Relaxed structures: amorphous SiO2/HfO2 with an oxide layer of 50% Ac and 50% Be

Each slab has the added oxide between SiO2 below and HfO2 above. Learned potentials melted, quenched and relaxed it. DFT then relaxed only its middle, for up to 12 steps.

A slab (Ac4Be4Hf24O106Si24), relaxed in r2SCAN:
162
Lattice="10.5 0 0 0 10.5 0 0 0 29" pbc="T T F"
O 1.267 0.123 5.349
O 6.557 0.323 5.544
O 2.345 2.781 5.521
O 0.49 7.967 5.454
O 9.202 10.196 5.59
O 3.813 0.568 5.661
O 9.549 5.747 5.842
Si 0.176 9.542 5.922
Si 2.338 1.19 5.979
O 1.743 5.409 6.007
O 5.148 8.707 5.95
O 7.135 4.186 6.168
O 4.388 4.452 6.235
Si 0.481 6.482 6.24
Si 5.132 10.328 6.207
O 7.004 6.656 6.263
Si 2.765 4.144 6.377
Si 8.097 5.47 6.543
Si 7.849 10.387 6.475
Si 6.256 7.944 6.882
Si 5.749 4.013 7.058
O 7.51 8.94 7.146
O 0.181 9.492 7.536
O 1.971 1.234 7.563
O 5.652 2.505 7.612
O 7.8 0.941 7.736
O 5.297 0.058 7.832
O 0.517 6.892 7.814
O 2.685 3.723 7.947
O 8.501 5.274 8.118
O 5.387 7.601 8.212
Si 6.307 1.23 8.384
O 5.978 4.854 8.448
Si 0.326 8.301 8.604
Si 2.272 2.344 8.692
O 1.849 8.574 9.222
Si 7.33 5.252 9.277
O 0.941 2.595 9.572
O 3.36 1.657 9.678
O 9.729 8.183 9.699
Si 5.607 7.704 9.813
O 6.39 1.419 10.033
O 6.771 6.535 10.136
O 8.083 4.234 10.296
O 4.071 7.508 10.437
O 6.19 9.063 10.357
Si 2.694 8.351 10.544
O 9.952 0.727 10.907
Si 0.392 1.977 10.969
O 10.098 5.802 10.99
Si 3.159 0.988 11.129
Ac 8.419 9.445 11.072
O 3.05 9.843 11.225
Si 9.214 4.508 11.425
Si 6.053 1.657 11.652
O 1.707 7.682 11.682
O 1.785 1.552 11.83
O 10.149 3.197 11.771
O 4.465 1.415 11.958
Si 0.463 6.642 12.092
O 6.601 3.061 12.176
O 6.817 0.558 12.58
O 8.455 4.813 12.814
O 1.235 5.383 12.763
O 9.969 7.551 12.968
Si 7.127 4.043 13.406
O 8.164 9.279 13.603
O 5.97 5.059 13.784
O 2.769 3.537 13.91
Be 8.82 7.913 13.934
Ac 2.736 9.235 13.965
Si 6.838 10.15 13.986
Si 2.166 5.116 14.058
O 3.15 6.359 14.204
O 5.487 9.297 14.166
O 5.272 2.213 14.546
O 7.731 3.225 14.73
Ac 0.325 2.304 14.897
Si 3.825 2.718 14.931
O 7.962 7.248 15.047
O 0.769 10.353 14.998
Ac 5.409 6.795 15.142
Be 6.676 2.166 15.197
O 7.277 0.646 15.296
O 1.047 4.903 15.254
O 2.961 1.364 15.402
O 0.04 7.671 15.907
O 3.443 8.398 15.961
O 3.918 3.802 16.119
Be 0.465 6.115 16.136
Be 0.289 9.28 16.059
Hf 8.608 7.608 16.836
O 9.424 9.648 16.933
O 9.3 2.387 17.031
O 9.581 5.642 17.015
O 1.398 2.528 17.23
O 6.749 2.485 17.2
O 6.988 5.932 17.266
O 6.987 9.211 17.343
Hf 7.946 0.581 17.354
Hf 2.633 0.722 17.392
O 1.605 6.052 17.448
O 4.126 6.086 17.356
O 1.408 9.441 17.372
Hf 8.137 4.155 17.503
Hf 2.953 4.306 17.74
Hf 2.919 7.813 17.75
O 3.98 9.914 18.075
O 3.805 2.117 18.188
Hf 0.115 2.398 18.808
Hf 5.602 6.024 18.836
O 9.564 7.661 18.779
Hf 5.563 2.579 18.883
Hf 0.185 5.932 18.901
Hf 5.692 9.265 18.905
Hf 0.073 9.455 18.893
O 9.374 0.677 18.964
O 9.496 4.143 19.018
O 4.419 4.322 19.118
O 4.389 7.695 19.146
O 1.482 0.732 19.249
O 6.601 0.701 19.166
O 6.915 4.188 19.24
O 1.535 4.178 19.326
O 6.855 7.623 19.42
O 1.525 7.744 19.387
O 0.409 2.444 20.987
O 5.655 2.449 20.993
O 0.401 5.948 20.991
O 5.653 5.943 20.978
O 0.402 9.438 20.993
O 5.656 9.439 20.986
O 2.933 2.442 21.186
O 8.182 2.446 21.181
O 2.927 5.943 21.18
O 8.18 5.946 21.19
O 2.93 9.441 21.181
O 8.181 9.447 21.194
Hf 1.818 0.692 21.472
Hf 7.069 0.696 21.477
Hf 1.817 4.193 21.47
Hf 7.066 4.196 21.471
Hf 1.812 7.693 21.475
Hf 7.068 7.695 21.471
Hf 4.402 2.443 22.576
Hf 9.653 2.446 22.57
Hf 4.403 5.942 22.563
Hf 9.651 5.945 22.578
Hf 4.402 9.44 22.568
Hf 9.653 9.444 22.58
O 0.446 0.695 22.943
O 5.695 0.692 22.944
O 0.446 4.196 22.943
O 5.696 4.2 22.943
O 5.694 7.689 22.939
O 3.255 0.691 22.999
O 8.506 0.701 23.005
O 3.255 4.194 22.997
O 8.504 4.193 23
O 0.445 7.695 22.953
O 3.254 7.693 22.995
O 8.503 7.696 23.005

A slab (Ac4Be4Hf24O106Si24), relaxed in r2SCAN:
162
Lattice="10.5 0 0 0 10.5 0 0 0 29" pbc="T T F"
O 7.506 3.908 5.237
O 5.923 6.235 5.427
O 10.264 2.8 5.515
Si 8.931 3.667 6.024
Si 6.281 4.722 5.999
O 1.143 0.468 6.145
O 4.933 3.802 6.071
O 3.517 6.931 6.056
O 5.306 8.948 6.069
O 2.437 2.69 6.151
O 9.44 5.187 6.333
Si 5.055 7.336 6.293
O 4.754 1.205 6.363
Si 0.943 2.064 6.43
O 1.452 8.335 6.551
Si 3.985 2.627 6.7
O 1.377 5.684 6.876
Si 4.836 10.209 7.028
Si 2.263 7.018 7.059
Si 1.723 9.815 7.13
O 8.547 2.899 7.406
O 6.855 5.044 7.488
O 3.308 9.922 7.455
Si 10.419 5.594 7.555
O 5.298 7.05 7.88
O 0.447 2.175 8
O 3.798 2.827 8.304
O 10.167 6.987 8.331
O 5.816 10.239 8.333
Si 6.586 6.3 8.472
O 7.691 7.498 8.537
Si 9.658 3 8.585
O 2.628 7.058 8.64
O 1.031 9.946 8.552
O 10.247 4.505 8.737
O 6.173 2.304 9.223
Si 4.939 3.355 9.448
Si 9.061 7.294 9.487
Si 6.203 0.705 9.611
O 5.611 4.964 9.61
O 9.12 2.47 9.95
Si 1.234 10.195 10.139
Si 2.251 7.263 10.246
O 7.654 0.383 10.28
O 8.899 5.909 10.381
O 2.42 0.76 10.508
O 9.185 8.434 10.56
O 5.036 0.438 10.699
O 1.126 6.119 10.69
O 1.575 8.703 10.662
O 10.364 0.304 10.785
O 4.151 2.888 10.81
Si 8.985 1.146 10.863
O 3.65 7.183 10.981
Si 3.77 1.323 11.224
Si 10.223 5.697 11.412
Ac 5.579 6.454 11.825
O 10.205 4.198 12.02
Be 9.3 8.212 12.093
O 8.811 1.815 12.329
O 9.897 6.81 12.555
O 3.669 1.159 12.833
O 4.183 5.22 12.991
Si 9.455 3.147 13.066
O 8.621 8.976 13.217
O 5.568 9.967 13.567
O 2.982 9.258 13.686
O 8.293 4.028 13.769
Si 4.067 10.473 13.913
O 6.517 7.194 14.029
O 0.032 2.567 14.124
O 2.238 6.703 14.198
Si 3.229 5.385 14.257
Hf 7.134 9.153 14.449
O 2.397 4.049 14.546
Si 2.281 8.245 14.768
Be 7.373 3.869 14.968
Ac 9.665 6.59 15.012
Be 0.948 3.542 15.077
O 0.762 8.708 15.087
O 3.923 0.519 15.437
O 6.538 2.599 15.382
O 4.315 5.531 15.512
O 7.916 0.247 15.655
Ac 0.208 0.573 15.828
O 0.15 4.695 15.822
Hf 5.924 6.636 15.889
O 7.277 5.054 15.964
O 3.19 8.264 16.091
O 8.092 8.073 16.164
O 5.777 8.747 16.221
Ac 3.838 2.91 16.325
Si 7.247 1.561 16.379
O 1.299 2.63 16.371
O 8.408 2.328 17.245
Hf 3.942 9.55 17.368
O 6.231 0.784 17.459
O 2.327 0.378 17.633
Hf 0.765 4.222 17.718
O 1.978 5.772 17.656
Hf 7.38 9.331 17.66
O 5.984 6.086 17.832
O 9.261 5.211 18.007
O 9.384 10.283 17.999
O 5.611 3.264 18.144
Hf 7.31 4.415 18.136
O 2.665 3.209 18.485
O 5.574 8.978 18.66
O 3.112 8.45 18.769
O 0.236 2.644 19.008
O 7.844 7.992 19.04
O 0.25 8.058 19.03
Be 10.444 9.554 18.958
Hf 2.138 1.528 19.276
Hf 9.136 1.54 19.309
Hf 2.218 6.813 19.287
Hf 5.92 1.715 19.404
Hf 9.343 6.657 19.417
Hf 5.752 7.14 19.471
O 7.662 2.94 19.608
O 4.08 0.837 19.721
O 7.435 0.347 19.82
O 0.437 0.225 19.885
O 0.551 5.549 19.896
O 7.399 5.64 19.866
O 4.051 6.023 19.87
O 2.253 1.59 21.519
O 5.754 1.594 21.519
O 9.255 1.589 21.52
O 2.252 6.837 21.503
O 5.75 6.841 21.502
O 9.256 6.838 21.506
O 2.253 4.308 21.703
O 5.755 4.312 21.706
O 9.257 4.308 21.701
O 2.253 9.563 21.71
O 5.755 9.566 21.713
O 9.253 9.562 21.71
Hf 0.503 0.177 22.002
Hf 4.003 0.176 22.001
Hf 7.505 0.178 22.003
Hf 0.506 5.425 21.985
Hf 4.003 5.424 21.984
Hf 7.507 5.424 21.982
Hf 2.254 2.84 23.101
Hf 5.755 2.842 23.101
Hf 9.256 2.842 23.1
Hf 2.252 8.083 23.092
Hf 5.753 8.084 23.092
Hf 9.253 8.086 23.093
O 0.507 1.543 23.478
O 4.005 1.542 23.477
O 7.505 1.544 23.478
O 0.504 3.986 23.519
O 4.003 3.985 23.517
O 7.507 3.987 23.516
O 0.507 6.788 23.462
O 4.002 6.787 23.46
O 7.502 6.79 23.456
O 0.501 9.23 23.523
O 4.002 9.228 23.521
O 7.504 9.23 23.525

A slab (Ac4Be4Hf24O106Si24), relaxed in r2SCAN:
162
Lattice="10.5 0 0 0 10.5 0 0 0 29" pbc="T T F"
O 0.204 5.249 5.364
O 2.096 7.242 5.497
O 9.776 2.42 5.619
O 10 7.893 5.719
O 7.37 8.236 5.702
O 7.091 1.838 5.764
O 4.869 7.239 5.833
O 8.949 10.359 5.828
Si 0.604 6.722 5.984
Si 10.411 3.842 6.201
Si 8.625 1.405 6.25
Si 3.409 7.758 6.342
Si 8.78 8.806 6.301
O 4.255 3.054 6.369
O 3.461 9.398 6.366
Si 6.324 7.329 6.555
Si 5.748 2.313 6.652
O 7.015 5.874 6.744
O 1.421 3.504 6.784
O 9.135 4.276 7.113
O 5.224 0.851 7.173
Si 2.862 2.906 7.29
Si 3.783 0.12 7.397
O 2.651 1.291 7.36
O 6.499 3.457 7.524
Si 7.624 4.631 7.568
O 0.657 6.54 7.602
O 3.221 7.095 7.82
O 8.755 1.414 7.894
O 8.639 8.682 7.949
O 6.136 8.044 8.018
Si 1.826 6.92 8.643
O 3.176 3.6 8.749
Si 7.291 8.768 8.908
O 3.758 9.966 8.858
O 7.843 4.937 9.132
O 1.543 8.491 9.109
O 7.026 10.352 9.156
Si 8.112 1.063 9.306
O 1.222 2.366 9.941
O 7.323 2.365 9.948
O 1.912 6.012 9.928
Si 2.736 9.252 9.898
O 9.414 0.846 10.242
Si 2.761 2.914 10.193
O 7.494 8.129 10.349
Si 8 3.85 10.373
O 3.921 1.894 10.578
Si 10.408 2.028 10.807
O 9.497 3.405 10.848
O 3.427 8.088 10.831
O 2.131 10.384 10.867
Be 2.616 6.72 11.016
O 2.632 3.902 11.489
O 7.075 4.205 11.665
Si 7.175 7.71 11.855
O 5.655 7.002 12.011
Ac 5.647 1.985 12.11
O 0.423 1.374 12.221
Si 1.396 0.035 12.283
O 7.91 6.364 12.273
Be 4.081 7.64 12.287
O 3.095 6.281 12.408
O 0.698 9.07 12.505
Si 6.441 5.505 12.644
O 4.969 4.496 12.655
Si 3.316 4.697 12.718
O 7.319 8.965 12.871
O 7.86 1.051 13.194
O 2.366 0.367 13.525
O 4.024 8.581 13.465
Be 3.687 10.027 13.743
O 4.936 0.444 13.798
Si 7.978 10.096 13.878
Si 0.148 8.662 13.979
O 2.858 4.127 14.142
O 9.51 9.8 14.222
O 6.415 5.773 14.255
O 10.022 7.21 14.335
Be 7.94 2.113 14.374
O 6.49 2.473 14.773
O 9.259 2.375 15.113
O 1.213 8.766 15.196
Ac 1.63 2.233 15.309
Ac 5.489 7.992 15.274
O 7.198 10 15.316
Hf 5.378 0.952 15.693
Ac 5.111 4.361 15.755
O 3.966 2.251 16.071
Hf 0.261 7.302 16.232
O 3.996 9.963 16.162
O 4.082 6.502 16.482
Si 9.18 2.647 16.72
O 1.206 5.766 16.993
O 0.163 3.245 17.144
O 7.993 3.678 17.053
O 9.091 1.156 17.447
O 9.459 8.252 17.406
O 6.472 0.731 17.465
O 1.304 0.793 17.462
O 6.693 8.26 17.524
O 1.543 8.216 17.688
Hf 8.049 9.797 17.721
Hf 2.811 10.024 17.82
O 5.827 4.622 18.038
Hf 2.878 6.602 18.054
O 2.882 4.478 18.414
O 3.948 8.462 18.553
O 9.435 5.633 18.731
O 3.875 0.893 18.827
Hf 7.874 4.442 18.918
Hf 0.591 4.477 18.874
Hf 0.066 1.275 19.096
Hf 5.722 7.804 19.231
Hf 0.167 8.287 19.249
Hf 5.7 1.019 19.272
O 9.355 9.913 19.304
O 9.343 3.037 19.367
Hf 4.569 4.376 19.458
O 4.289 6.289 19.581
O 1.389 2.705 19.737
O 6.401 2.852 19.744
O 1.355 6.423 19.678
O 6.644 9.733 19.662
O 1.43 9.813 19.687
O 6.936 6.238 19.773
O 0.228 1.034 21.365
O 5.476 1.033 21.366
O 0.227 4.533 21.362
O 5.476 4.534 21.368
O 0.226 8.039 21.364
O 5.477 8.032 21.364
O 2.756 1.038 21.559
O 8.005 1.031 21.565
O 2.755 4.537 21.561
O 8.003 4.53 21.561
O 2.754 8.039 21.556
O 8.004 8.034 21.563
Hf 1.641 2.787 21.847
Hf 1.641 6.288 21.845
Hf 6.891 6.282 21.849
Hf 1.638 9.788 21.845
Hf 6.89 2.78 21.851
Hf 6.89 9.783 21.85
Hf 9.478 4.532 22.948
Hf 4.224 8.036 22.948
Hf 4.224 1.034 22.951
Hf 9.478 1.032 22.953
Hf 4.227 4.535 22.952
Hf 9.477 8.035 22.951
O 0.272 2.786 23.321
O 5.521 2.783 23.324
O 0.273 6.287 23.318
O 5.523 6.287 23.324
O 0.268 9.788 23.32
O 5.515 9.783 23.318
O 3.079 2.787 23.376
O 8.331 2.783 23.378
O 3.081 6.288 23.372
O 8.333 6.282 23.373
O 3.074 9.787 23.375
O 8.326 9.784 23.383

A slab (Ac4Be4Hf24O106Si24), relaxed in r2SCAN:
162
Lattice="10.5 0 0 0 10.5 0 0 0 29" pbc="T T F"
O 7.592 0.254 5.414
O 5.003 0.852 5.404
O 8.409 8.034 5.419
O 10.147 10.115 5.64
O 2.281 0.068 5.69
O 7.334 5.437 5.791
O 4.732 4.597 5.854
Si 8.635 9.6 5.941
O 6.743 2.852 5.959
Si 6.46 1.243 6.074
O 2.041 4.934 6.127
Si 3.574 0.929 6.202
O 3.147 2.494 6.157
O 9.927 5.965 6.224
Si 8.407 6.592 6.249
Si 6.264 4.363 6.409
Si 3.355 4.049 6.542
Si 0.918 10.482 6.588
Si 0.693 5.272 6.995
O 0.814 1.424 7.311
O 8.428 9.501 7.55
O 3.861 0.274 7.678
O 6.341 0.931 7.666
O 0.218 3.897 7.66
O 7.872 6.981 7.741
O 0.94 9.397 7.792
O 5.873 8.886 7.857
O 6.105 4.55 8.041
O 3.555 4.084 8.168
O 1.153 6.205 8.223
Si 7.405 8.448 8.246
Si 5.293 10.36 8.319
Si 0.314 2.493 8.401
Si 1.192 7.907 8.677
O 9.287 2.164 8.794
Si 4.897 4.13 9.081
O 2.521 8.014 9.635
O 1.251 2.596 9.724
O 10.463 8.103 9.698
O 5.102 2.715 9.829
O 7.338 8.533 9.815
O 5.276 0.103 9.914
Si 8.872 1.487 10.232
O 4.706 5.23 10.225
O 9.267 10.405 10.232
O 7.337 1.66 10.579
Si 5.728 1.485 10.678
Si 9.821 9.024 10.838
Si 2.846 7.787 11.235
Si 0.865 2.563 11.303
O 6.757 6.371 11.341
Si 7.275 7.888 11.271
O 9.771 2.24 11.378
Si 5.193 5.941 11.6
O 4.372 7.384 11.559
O 8.902 7.883 11.559
O 1.923 6.567 11.807
O 1.645 1.282 11.95
O 2.696 9.264 11.995
O 1.197 3.937 12.1
O 0.19 9.478 12.138
O 5.293 1.381 12.217
O 6.712 8.822 12.389
Si 1.537 10.277 12.573
O 5.03 5.12 12.927
Si 1.467 5.385 12.872
Be 5.221 2.274 13.51
O 0.253 5.966 13.735
O 3.915 2.921 13.877
Ac 5.252 9.759 13.915
O 2.581 5.091 14.041
Be 4.146 4.502 14.075
Ac 8.925 7.656 14.078
O 1.524 0.021 14.165
O 6.242 1.86 14.595
O 6.931 6.758 14.861
O 3.234 8.612 14.852
O 7.629 9.525 14.863
Ac 2.144 2.48 15.239
Be 2.592 9.935 15.185
O 3.403 0.618 15.742
O 7.748 3.728 15.739
O 4.7 4.664 15.706
Ac 1.97 6.868 15.765
Si 6.926 2.344 15.974
Hf 6.582 5.38 16.061
O 10.207 7.823 16.055
Si 7.275 10.054 16.305
O 7.977 1.059 16.446
O 5.7 10.316 16.372
O 5.916 2.658 17.265
O 0.358 2.522 17.562
O 3.166 2.499 17.646
O 8.191 5.857 17.617
O 7.758 9.148 17.578
O 2.455 9.579 17.594
Hf 4.109 0.288 17.702
O 2.878 5.619 17.673
O 0.281 5.863 17.716
O 5.606 5.94 17.775
Hf 4.355 4.247 17.923
Hf 9.578 7.648 17.945
O 10.285 9.601 18.033
O 8.394 2.628 18.239
Hf 9.607 4.249 18.233
Hf 9.57 0.939 18.251
O 4.9 9.042 18.38
O 5.742 0.716 19.139
Be 4.466 7.845 19.177
Hf 1.832 2.465 19.264
Hf 1.726 5.908 19.306
Hf 1.496 9.518 19.298
Hf 6.791 2.369 19.355
Hf 6.926 5.94 19.362
O 0.574 7.653 19.373
Hf 6.686 9.313 19.391
O 5.769 4.099 19.469
O 0.518 0.894 19.618
O 0.584 4.146 19.588
O 8.231 0.563 19.748
O 3.041 0.666 19.655
O 3.127 4.147 19.736
O 8.266 7.679 19.674
O 8.398 4.466 19.843
O 3.073 7.603 19.752
O 5.765 7.521 19.94
O 1.918 2.419 21.427
O 7.166 2.422 21.438
O 1.915 5.923 21.431
O 7.162 5.925 21.444
O 1.913 9.414 21.427
O 7.161 9.418 21.44
O 4.446 2.418 21.628
O 9.693 2.42 21.632
O 4.445 5.919 21.625
O 9.691 5.92 21.632
O 4.442 9.416 21.633
O 9.689 9.416 21.636
Hf 3.333 0.667 21.91
Hf 8.581 0.668 21.922
Hf 3.331 4.168 21.91
Hf 8.579 4.169 21.925
Hf 3.328 7.666 21.913
Hf 8.575 7.668 21.927
Hf 0.671 2.416 23.015
Hf 5.916 2.417 23.022
Hf 0.666 5.917 23.018
Hf 5.91 5.917 23.025
Hf 0.669 9.414 23.017
Hf 5.915 9.416 23.025
O 1.964 0.665 23.381
O 4.769 0.669 23.444
O 7.211 0.67 23.393
O 10.024 0.668 23.445
O 1.964 4.164 23.384
O 4.768 4.17 23.442
O 7.211 4.165 23.399
O 10.023 4.17 23.446
O 1.964 7.67 23.391
O 4.767 7.664 23.444
O 7.211 7.672 23.405
O 10.022 7.665 23.449

A slab (Ac4Be4Hf24O106Si24), relaxed in r2SCAN:
162
Lattice="10.5 0 0 0 10.5 0 0 0 29" pbc="T T F"
O 1.678 7.81 5.354
O 2.26 10.498 5.587
O 1.025 2.388 5.796
O 9.948 6.637 5.819
O 1.518 5.007 5.852
O 4.038 8.484 6.006
O 7.526 5.428 6.125
Si 1.042 6.544 6.136
Si 2.509 8.99 6.112
Si 2.102 1.363 6.462
O 3.497 2.172 6.452
O 5.747 3.474 6.527
O 9.637 4.157 6.545
O 5.216 6.1 6.487
O 5.687 0.768 6.612
Si 0.705 3.779 6.571
Si 9.001 5.64 6.673
Si 6.244 4.941 6.972
Si 4.938 7.596 7.014
Si 4.978 2.168 7.066
O 6.199 8.6 7.287
O 1.365 6.654 7.734
O 2.074 9.091 7.665
Si 6.011 10.142 7.753
O 1.629 1.094 8.01
O 0.963 3.523 8.174
O 8.922 6.267 8.165
O 7.383 0.137 8.421
O 4.189 7.248 8.383
O 9.574 1.588 8.47
O 6.573 4.87 8.579
O 4.911 2.234 8.709
Si 1.471 7.997 8.66
Si 0.591 2.062 8.814
O 4.709 10.22 8.779
O 10.448 8.305 9.087
Si 8.236 1.189 9.289
Si 9.527 7.019 9.45
O 7.473 2.571 9.554
Si 4.632 1.01 9.798
Si 6.758 3.959 9.911
Si 3.862 7.307 9.991
O 2.319 7.819 10
O 0.831 2.063 10.383
O 10.181 5.798 10.395
O 8.795 0.448 10.6
O 3.227 1.081 10.597
O 3.965 5.825 10.564
O 8.37 7.299 10.623
O 5.442 3.738 10.793
O 5.745 0.959 10.985
O 7.724 4.712 10.976
O 4.714 8.22 11.009
O 2.848 3.63 11.08
Si 2.212 2.18 11.204
Si 8.812 5.829 11.309
Si 4.162 4.503 11.443
Si 8.964 0.688 12.168
O 9.411 2.241 12.472
Si 5.939 0.632 12.584
O 1.697 2.002 12.732
Si 4.696 8.276 12.672
O 7.521 0.172 12.754
O 8.979 5.816 12.903
O 9.985 10.219 12.943
O 4.373 4.646 13.016
O 5.035 9.861 12.957
O 3.19 7.932 13.196
Si 0.28 2.596 13.316
O 5.882 7.397 13.319
Be 0.001 5.676 13.452
O 5.84 1.84 13.646
O 0.46 4.168 13.594
O 0.557 7.107 13.596
Ac 8.331 8.272 13.827
Ac 6.587 4.841 14.289
Si 2.001 7.546 14.291
Be 10.272 0.077 14.414
O 0.112 1.624 14.648
Ac 2.985 4.102 15.129
O 2.371 6.271 15.161
O 1.796 8.919 15.205
O 7.533 6.727 15.362
O 4.153 0.447 15.484
O 9.694 9.652 15.518
Hf 5.81 1.299 15.706
O 6.932 9.326 15.747
O 8.066 1.297 15.888
Be 3.261 9.742 15.933
O 8.499 4.041 16.029
O 5.069 5.664 16.022
O 5.271 3.129 16.241
Hf 9.705 2.445 16.351
O 0.952 3.499 16.413
Hf 5.904 7.571 16.391
O 4.176 8.513 16.472
Hf 0.675 9.392 16.986
Hf 8.083 10.124 17.165
O 2.334 10.363 17.179
O 10.117 0.743 17.558
O 6.417 0.769 17.692
O 3.112 4.607 17.667
Hf 8.407 4.824 17.84
O 10.19 5.858 17.774
O 6.731 6.026 17.794
Hf 5.114 4.491 17.903
O 9.318 8.681 18.111
Hf 1.239 4.398 18.236
O 1.366 8.078 18.348
O 6.264 8.494 18.278
O 9.735 3.262 18.357
O 6.959 3.539 18.505
Ac 3.566 9.223 18.839
O 4.576 2.968 19.331
Hf 10.366 7.178 19.272
Hf 6.361 1.758 19.415
Hf 10.415 1.547 19.458
O 1.671 2.857 19.483
Hf 6.637 7.044 19.536
O 8.384 0.905 19.732
O 5.056 5.877 19.7
O 1.252 0.184 19.819
O 1.248 5.742 19.813
O 8.446 6.11 19.751
O 5 0.349 19.886
Be 3.174 3.01 20.039
O 3.162 3.986 21.422
O 6.664 3.986 21.424
O 10.164 3.987 21.426
O 3.164 9.236 21.411
O 6.661 9.238 21.412
O 10.164 9.241 21.41
O 3.163 1.262 21.606
O 6.663 1.262 21.61
O 10.163 1.267 21.607
O 3.164 6.51 21.617
O 6.664 6.51 21.615
O 10.164 6.513 21.606
Hf 1.412 0.147 21.893
Hf 4.912 0.146 21.892
Hf 8.413 0.149 21.892
Hf 1.412 5.395 21.906
Hf 4.913 5.396 21.907
Hf 8.414 5.395 21.908
Hf 3.163 2.728 23.002
Hf 6.663 2.728 23.004
Hf 10.164 2.729 23.006
Hf 3.164 7.984 22.998
Hf 6.664 7.985 22.998
Hf 10.164 7.983 22.993
O 1.413 1.579 23.424
O 4.912 1.579 23.422
O 8.413 1.579 23.426
O 1.414 4.021 23.378
O 4.912 4.021 23.377
O 8.412 4.021 23.38
O 1.409 6.834 23.428
O 4.914 6.834 23.431
O 8.417 6.835 23.428
O 1.412 9.274 23.364
O 4.911 9.275 23.365
O 8.41 9.274 23.361

A slab (Ac4Be4Hf24O106Si24), relaxed in r2SCAN:
162
Lattice="10.5 0 0 0 10.5 0 0 0 29" pbc="T T F"
O 0.426 2.668 5.319
O 3.056 2.138 5.441
O 5.72 2.302 5.384
O 8.345 2.953 5.471
O 6.562 4.777 5.95
Si 6.883 3.196 6.079
Si 4.426 1.811 6.232
Si 9.728 3.36 6.179
Si 1.737 2.535 6.275
O 10.031 4.957 6.305
O 4.343 6.039 6.274
O 3.531 8.483 6.352
O 1.696 6.511 6.453
O 4.562 0.267 6.608
Si 3.181 6.99 6.854
O 1.871 3.975 7.043
Si 5.746 5.693 6.998
Si 0.891 5.282 7.145
O 1.403 1.349 7.351
O 6.633 6.939 7.486
Si 4.098 9.515 7.475
O 4.299 2.592 7.655
O 6.863 2.815 7.674
O 9.836 2.84 7.734
O 9.449 0.381 8.209
Si 0.095 1.511 8.306
O 5.412 4.876 8.36
O 5.341 8.984 8.364
Si 5.512 3.273 8.474
O 3.284 7.019 8.489
O 7.892 8.933 8.536
O 2.936 9.624 8.627
O 0.522 5.616 8.683
Si 6.588 8.017 8.691
Si 8.524 10.184 9.339
Si 2.603 8.222 9.379
O 0.994 7.96 9.576
O 7.331 0.672 9.824
O 0.555 1.843 9.812
O 5.559 2.69 9.93
Si 0.144 6.576 9.908
O 9.037 6.474 10.112
O 6.609 7.267 10.153
Si 6.329 1.524 10.725
O 3.433 8.27 10.737
O 9.35 9.792 10.685
Si 7.701 6.501 11.113
O 5.137 0.599 11.316
Si 0.828 2.179 11.381
O 0.732 6.164 11.392
O 2.36 2.766 11.553
O 7.208 4.953 11.626
O 7.056 2.343 11.912
O 0.681 0.702 12.1
O 10.303 3.189 12.066
Si 10.108 9.983 12.123
O 4.835 3.81 12.261
Si 3.875 8.249 12.27
O 0.498 8.638 12.392
Si 6.433 3.748 12.494
O 8.189 7.092 12.519
Si 1.075 7.175 12.622
Si 3.385 3.213 12.739
O 5.315 7.825 12.694
Si 4.653 0.479 12.85
O 2.711 7.224 12.87
O 3.523 9.748 12.917
O 9.039 10.168 13.329
O 3.754 1.741 13.441
Ac 9.368 4.713 13.5
O 2.776 4.309 13.727
O 5.818 0.152 13.853
O 0.642 6.439 13.992
O 6.916 3.704 14.057
Ac 7.053 8.613 14.19
Be 9.476 0.183 14.771
Hf 2.793 6.06 14.794
O 0.353 10.104 15.217
O 4.665 6.544 15.371
Ac 2.923 10.315 15.445
O 8.923 7.398 15.486
O 2.134 8.028 15.451
O 8.351 0.715 15.703
O 9.115 3.521 15.694
Hf 7.086 2.346 15.911
Hf 0.174 8.205 15.958
O 5.275 1.419 16.227
O 2.01 5.18 16.257
O 5.051 9.031 16.29
Si 4.9 7.441 16.701
Be 10.1 3.079 16.775
Ac 8.491 5.654 17.319
O 6.942 3.775 17.427
O 6.27 6.985 17.493
O 10.194 1.782 17.593
O 0.249 6.899 17.598
O 3.567 7.328 17.65
O 10.296 9.339 17.684
Hf 5.47 0.215 17.837
O 0.142 4.184 17.793
O 7.197 1.437 17.856
O 7.149 9.483 17.974
O 3.336 10.228 18.001
Hf 8.854 0.275 18.164
Hf 1.759 5.551 18.178
O 3.684 4.775 18.386
Be 2.253 0.323 18.954
O 1.98 1.812 19.165
O 5.083 1.812 19.167
Be 4.844 5.514 19.163
Hf 7.091 2.922 19.329
O 8.616 7.11 19.286
Hf 10.473 2.894 19.39
Hf 6.819 8.051 19.379
Hf 10.413 8.139 19.35
Hf 3.435 8.341 19.395
Hf 3.569 3.07 19.471
O 1.787 7.095 19.591
O 8.81 1.686 19.705
O 8.723 4.206 19.73
O 5.075 6.934 19.743
O 5.235 9.508 19.753
O 1.735 9.655 19.842
O 1.663 4.256 19.874
O 5.461 4.291 19.919
O 8.942 9.585 19.877
O 0.018 3.125 21.516
O 3.52 3.125 21.513
O 7.028 3.123 21.517
O 0.018 8.376 21.506
O 3.519 8.377 21.506
O 7.023 8.372 21.508
O 0.018 0.403 21.7
O 3.522 0.403 21.702
O 7.021 0.4 21.698
O 3.518 5.649 21.71
O 7.02 5.649 21.709
O 0.016 5.65 21.708
Hf 1.766 4.535 21.999
Hf 5.269 4.537 22
Hf 8.768 4.532 22.003
Hf 1.768 9.789 21.986
Hf 5.27 9.786 21.99
Hf 8.769 9.782 21.986
Hf 0.018 1.868 23.096
Hf 3.521 1.872 23.095
Hf 7.022 1.865 23.096
Hf 0.017 7.124 23.092
Hf 3.516 7.125 23.093
Hf 7.019 7.122 23.095
O 1.769 0.721 23.515
O 5.273 0.721 23.518
O 8.767 0.716 23.516
O 1.77 3.162 23.47
O 5.268 3.163 23.47
O 8.77 3.16 23.478
O 1.766 5.975 23.523
O 5.268 5.977 23.522
O 8.766 5.973 23.526
O 1.765 8.416 23.459
O 5.265 8.417 23.465
O 8.769 8.415 23.464
